Relaxed structures from a DFT study of SiH3I adsorbed on Ru/Si-terminated CsCl-type RuSi(110)

They can include metastable forms and reference structures, such as a clean host or a free molecule. Learned potentials proposed many of the starting structures, and made any amorphous part.

A slab (H3IRu32Si33), relaxed in rev-vdW-DF2 with the first 32 atoms held:
69
Lattice="10.1525 0 0 -3.3842 9.5719 0 0 0 25" pbc="T T F"
Ru 0.846 1.196 6
Si 3.384 1.196 6
Ru 5.922 1.196 6
Si 8.46 1.196 6
Si 0 3.59 6
Ru 2.538 3.59 6
Si 5.076 3.59 6
Ru 7.614 3.59 6
Ru -0.846 5.982 6
Si 1.692 5.982 6
Ru 4.23 5.982 6
Si 6.768 5.982 6
Si -1.692 8.375 6
Ru 0.846 8.375 6
Si 3.384 8.375 6
Ru 5.922 8.375 6
Si 0 0 8.072
Ru 2.538 0 8.072
Si 5.076 0 8.072
Ru 7.614 0 8.072
Ru -0.846 2.393 8.072
Si 1.692 2.393 8.072
Ru 4.23 2.393 8.072
Si 6.768 2.393 8.072
Si -1.692 4.786 8.072
Ru 0.846 4.786 8.072
Si 3.384 4.786 8.072
Ru 5.922 4.786 8.072
Ru -2.538 7.179 8.072
Si 0 7.179 8.072
Ru 2.538 7.179 8.072
Si 5.076 7.179 8.072
Ru 0.849 1.2 10.083
Ru 5.917 1.196 10.083
Ru 2.498 3.618 10.136
Ru 7.613 3.595 10.083
Ru -0.803 5.954 10.139
Ru 4.19 6.011 10.136
Ru 0.888 8.344 10.14
Ru 5.92 8.372 10.083
Si 3.383 1.197 10.178
Si 8.46 1.197 10.166
Si -0.019 3.561 10.161
Si 5.087 3.582 10.183
Si 1.693 5.981 10.171
Si 6.767 5.983 10.178
Si -1.704 8.384 10.183
Si 3.405 8.403 10.16
Ru 2.53 0.025 12.122
Ru 7.616 0.009 12.109
Ru 4.234 2.365 12.124
Ru 9.299 2.388 12.109
Ru 5.95 4.792 12.124
Ru 7.588 7.178 12.122
Si 3.459 4.734 12.204
Si -0.072 7.23 12.209
Si 1.696 2.387 12.279
Si 6.761 2.398 12.273
Si -1.693 4.795 12.27
Ru 0.853 4.779 12.307
Ru 2.547 7.175 12.308
Si 5.083 7.177 12.279
Si -3.377 9.567 12.278
Si 1.683 9.57 12.27
H 0.634 4.531 13.957
H 2.711 7.468 13.956
Si 1.688 5.986 14.242
H 0.749 6.65 15.188
I 3.297 4.849 15.785

A slab (H3IRu32Si33), relaxed in rev-vdW-DF2 with the first 32 atoms held:
69
Lattice="10.1525 0 0 -3.3842 9.5719 0 0 0 25" pbc="T T F"
Ru 0.846 1.196 6
Si 3.384 1.196 6
Ru 5.922 1.196 6
Si 8.46 1.196 6
Si 0 3.59 6
Ru 2.538 3.59 6
Si 5.076 3.59 6
Ru 7.614 3.59 6
Ru -0.846 5.982 6
Si 1.692 5.982 6
Ru 4.23 5.982 6
Si 6.768 5.982 6
Si -1.692 8.375 6
Ru 0.846 8.375 6
Si 3.384 8.375 6
Ru 5.922 8.375 6
Si 0 0 8.072
Ru 2.538 0 8.072
Si 5.076 0 8.072
Ru 7.614 0 8.072
Ru -0.846 2.393 8.072
Si 1.692 2.393 8.072
Ru 4.23 2.393 8.072
Si 6.768 2.393 8.072
Si -1.692 4.786 8.072
Ru 0.846 4.786 8.072
Si 3.384 4.786 8.072
Ru 5.922 4.786 8.072
Ru -2.538 7.179 8.072
Si 0 7.179 8.072
Ru 2.538 7.179 8.072
Si 5.076 7.179 8.072
Ru 0.837 1.2 10.098
Ru 5.926 1.194 10.073
Ru 2.502 3.615 10.105
Ru 7.612 3.595 10.088
Ru 4.223 5.99 10.098
Ru 0.84 8.376 10.088
Si 3.387 1.202 10.168
Si 8.452 1.197 10.175
Si -0.004 3.577 10.198
Si 5.072 3.585 10.168
Ru -0.871 6 10.152
Si 1.702 5.99 10.198
Si 6.757 5.959 10.199
Ru 6.001 8.32 10.159
Si -1.674 8.393 10.199
Si 3.38 8.383 10.175
Ru 2.546 0.042 12.131
Ru 4.24 2.386 12.101
Ru 9.263 2.384 12.129
Ru 5.885 4.765 12.131
Ru 2.532 7.222 12.129
Ru 4.254 9.555 12.107
Si 0.012 0.031 12.232
Si 8.421 4.735 12.16
Ru 0.862 4.775 12.195
Si 0.036 7.233 12.159
Si 5.051 7.157 12.232
Si 5.125 0.046 12.343
Si 6.741 2.331 12.343
Si 1.708 2.41 12.265
Si 3.373 4.764 12.265
Ru -2.472 7.132 12.375
H 6.902 7.681 13.732
Si -1.831 6.685 14.613
I 0.344 5.143 14.887
H 7.419 5.856 15.465
H -1.345 7.816 15.458

A slab (H3IRu32Si33), relaxed in rev-vdW-DF2 with the first 32 atoms held:
69
Lattice="10.1525 0 0 -3.3842 9.5719 0 0 0 25" pbc="T T F"
Ru 0.846 1.196 6
Si 3.384 1.196 6
Ru 5.922 1.196 6
Si 8.46 1.196 6
Si 0 3.59 6
Ru 2.538 3.59 6
Si 5.076 3.59 6
Ru 7.614 3.59 6
Ru -0.846 5.982 6
Si 1.692 5.982 6
Ru 4.23 5.982 6
Si 6.768 5.982 6
Si -1.692 8.375 6
Ru 0.846 8.375 6
Si 3.384 8.375 6
Ru 5.922 8.375 6
Si 0 0 8.072
Ru 2.538 0 8.072
Si 5.076 0 8.072
Ru 7.614 0 8.072
Ru -0.846 2.393 8.072
Si 1.692 2.393 8.072
Ru 4.23 2.393 8.072
Si 6.768 2.393 8.072
Si -1.692 4.786 8.072
Ru 0.846 4.786 8.072
Si 3.384 4.786 8.072
Ru 5.922 4.786 8.072
Ru -2.538 7.179 8.072
Si 0 7.179 8.072
Ru 2.538 7.179 8.072
Si 5.076 7.179 8.072
Ru 0.847 1.199 10.081
Ru 5.897 1.217 10.117
Ru 2.568 3.569 10.12
Ru -0.84 5.975 10.085
Ru 4.272 5.95 10.142
Ru 0.845 8.38 10.078
Ru 5.919 8.37 10.089
Si 3.377 1.185 10.191
Si 8.468 1.187 10.183
Si 0.006 3.585 10.177
Si 5.068 3.579 10.224
Ru 7.562 3.627 10.156
Si 1.681 5.987 10.178
Si 6.779 6.006 10.173
Si -1.693 8.372 10.16
Si 3.381 8.379 10.174
Ru -0.837 2.393 12.116
Ru 0.843 4.778 12.126
Ru -2.519 7.182 12.113
Ru 2.528 7.198 12.11
Ru -0.868 9.548 12.11
Ru 4.231 9.551 12.124
Si 6.792 2.337 12.211
Ru 4.228 2.374 12.229
Si -1.652 4.802 12.223
Si 3.338 4.814 12.189
Si 1.685 9.545 12.249
Si 10.138 0.01 12.293
Si 1.662 2.374 12.254
Si 0.02 7.178 12.292
Si 5.08 7.195 12.257
Ru 5.903 4.798 12.351
H 6.911 4.332 13.564
Si 5.166 4.909 14.606
I 4.259 2.497 15.041
H 3.963 5.701 15.018
H 6.154 5.061 15.719

A slab (H3IRu32Si33), relaxed in rev-vdW-DF2 with the first 32 atoms held:
69
Lattice="10.1525 0 0 -3.3842 9.5719 0 0 0 25" pbc="T T F"
Ru 0.846 1.196 6
Si 3.384 1.196 6
Ru 5.922 1.196 6
Si 8.46 1.196 6
Si 0 3.59 6
Ru 2.538 3.59 6
Si 5.076 3.59 6
Ru 7.614 3.59 6
Ru -0.846 5.982 6
Si 1.692 5.982 6
Ru 4.23 5.982 6
Si 6.768 5.982 6
Si -1.692 8.375 6
Ru 0.846 8.375 6
Si 3.384 8.375 6
Ru 5.922 8.375 6
Si 0 0 8.072
Ru 2.538 0 8.072
Si 5.076 0 8.072
Ru 7.614 0 8.072
Ru -0.846 2.393 8.072
Si 1.692 2.393 8.072
Ru 4.23 2.393 8.072
Si 6.768 2.393 8.072
Si -1.692 4.786 8.072
Ru 0.846 4.786 8.072
Si 3.384 4.786 8.072
Ru 5.922 4.786 8.072
Ru -2.538 7.179 8.072
Si 0 7.179 8.072
Ru 2.538 7.179 8.072
Si 5.076 7.179 8.072
Ru 0.874 1.175 10.143
Si 3.394 1.21 10.134
Ru 5.907 1.205 10.094
Ru 2.552 3.578 10.094
Ru 7.612 3.588 10.081
Ru -0.892 6.019 10.123
Ru 4.229 5.98 10.081
Ru 5.972 8.344 10.123
Ru 0.816 8.395 10.144
Si 8.456 1.204 10.175
Si -0.01 3.608 10.18
Si 5.073 3.585 10.172
Si 6.743 5.947 10.15
Si 1.701 5.981 10.176
Si -1.687 8.382 10.21
Si 3.405 8.372 10.18
Ru 7.634 0.013 12.109
Ru 9.277 2.428 12.126
Ru 0.852 4.808 12.109
Ru 5.897 4.751 12.107
Ru 2.58 7.163 12.126
Si 10.113 0.058 12.241
Ru 4.171 2.306 12.15
Si 1.627 2.462 12.213
Si 0.068 7.161 12.24
Si 1.78 9.534 12.213
Si 6.755 2.372 12.272
Si -1.669 4.79 12.255
Si 3.369 4.766 12.272
Ru 7.579 7.125 12.265
Si 5.073 7.202 12.255
Ru -0.883 9.523 12.348
H 7.408 6.888 13.946
Si -1.753 8.291 14.271
I 3.469 1.318 14.666
H -0.752 7.62 15.159
H -2.722 9.011 15.158
